Relaxed surfaces of GaAl3Sb4 (P-43m)

Miller indices refer to the conventional cell with roughly a = 6.1 Å. A slab's termination, or an adsorbate's site, needn't be the most stable one. Unless it was free, the lattice is the bulk crystal's, which may come from another functional.

A (100) slab (18 Al, 6 Ga and 24 Sb atoms), relaxed in r2SCAN+rVV10:
48
Lattice="6.1449 0 0 0 12.2898 0 0 0 32.7147" pbc="T T F"
Ga 0.576 1.718 7.336
Sb 4.786 7.452 8.454
Sb 1.278 10.921 8.492
Sb 2.032 4.011 8.617
Sb 4.13 1.946 8.678
Al 3.054 9.201 9.129
Al 3.215 5.994 10.128
Al 6.131 9.132 10.124
Al 2.935 0.006 10.172
Al 0.036 2.991 10.237
Sb 1.576 7.559 11.653
Sb 4.565 10.7 11.671
Sb 1.455 1.421 11.849
Sb 4.699 4.563 11.798
Al 3.066 9.125 13.231
Al 3.086 2.994 13.259
Ga 0.046 6.093 13.313
Ga 6.096 12.171 13.331
Sb 4.573 1.436 14.828
Sb 1.58 4.547 14.82
Sb 4.631 7.627 14.806
Sb 1.507 10.627 14.811
Al 0.009 2.986 16.317
Al 3.129 6.06 16.36
Al 6.136 9.131 16.398
Al 3.016 12.205 16.354
Sb 1.514 1.482 17.909
Sb 4.638 4.482 17.904
Sb 1.572 7.581 17.887
Sb 4.564 10.692 17.895
Ga 0.049 6.026 19.384
Ga 6.099 12.238 19.402
Al 3.079 2.981 19.483
Al 3.058 9.139 19.456
Sb 4.69 7.566 20.866
Sb 1.446 10.708 20.916
Sb 1.58 4.555 21.043
Sb 4.569 1.414 21.062
Al 3.21 6.151 22.543
Al 6.109 9.136 22.477
Al 0.014 2.987 22.591
Al 2.93 12.139 22.587
Al 3.091 3.057 23.585
Sb 2.015 8.091 24.036
Sb 4.113 10.156 24.098
Sb 4.867 4.776 24.222
Sb 1.359 1.307 24.261
Ga 5.568 7.863 25.378

A (210) slab (12 Al, 4 Ga and 16 Sb atoms), relaxed in r2SCAN+rVV10 with the first 10 atoms held:
32
Lattice="6.1449 0 0 0 13.7404 0 0 0 25.2768" pbc="T T F"
Sb 1.534 2.062 11.26
Sb 4.611 8.935 11.264
Al 3.072 4.122 11.95
Ga 0 10.992 11.95
Sb 1.534 6.182 12.641
Sb 4.611 13.05 12.636
Al 0 1.374 13.324
Al 3.072 8.244 13.324
Sb 4.611 3.438 14.012
Sb 1.534 10.306 14.008
Sb 4.948 9.761 7.25
Sb 4.351 0.558 8.189
Sb 1 7.911 8.228
Al 5.658 12.001 8.413
Al 3.015 9.576 9.138
Ga 5.68 2.305 9.587
Sb 4.521 4.689 9.697
Sb 1.616 11.715 9.943
Al 2.826 6.817 9.999
Al 3.133 0.05 10.534
Al 6.056 6.805 10.5
Al 3.001 12.383 14.698
Ga 0.112 5.387 14.851
Sb 4.824 7.581 15.346
Sb 1.288 0.614 15.548
Al 2.9 2.745 15.958
Al 0.086 9.757 16.16
Ga 4.737 0.597 16.713
Al 2.743 7.201 16.891
Sb 4.231 11.454 16.924
Sb 1.501 4.811 17.072
Sb 2.108 9.57 17.989

A (110) slab (15 Al, 5 Ga and 20 Sb atoms), relaxed in r2SCAN+rVV10 with the first 16 atoms held:
40
Lattice="6.1449 0 0 0 8.6902 0 0 0 33.8364" pbc="T T F"
Ga 0 0 13.661
Sb 4.611 2.169 13.661
Al 0 4.345 13.661
Sb 4.611 6.521 13.661
Sb 1.534 0 15.83
Al 3.072 2.173 15.834
Sb 1.534 4.345 15.837
Al 3.072 6.518 15.834
Al 0 0 18.006
Sb 4.611 2.176 18.006
Ga 0 4.345 18.006
Sb 4.611 6.514 18.006
Sb 1.534 0 20.182
Al 3.072 2.173 20.179
Sb 1.534 4.345 20.175
Al 3.072 6.518 20.179
Sb 1.345 0 6.87
Sb 1.3 4.345 6.881
Al 2.605 2.183 7.653
Al 2.605 6.507 7.653
Al 0.041 0 9.212
Ga 0.034 4.345 9.239
Sb 4.635 2.176 9.33
Sb 4.635 6.514 9.33
Sb 1.505 0 11.466
Al 3.064 2.168 11.5
Sb 1.52 4.345 11.466
Al 3.064 6.522 11.5
Ga 6.133 0 22.332
Al 6.134 4.345 22.334
Sb 4.59 2.167 22.378
Sb 4.59 6.523 22.378
Sb 1.553 0 24.496
Sb 1.564 4.345 24.495
Al 3.109 2.167 24.621
Al 3.109 6.523 24.621
Al 5.667 0 26.169
Ga 5.687 4.345 26.169
Sb 4.413 2.186 26.966
Sb 4.413 6.505 26.966
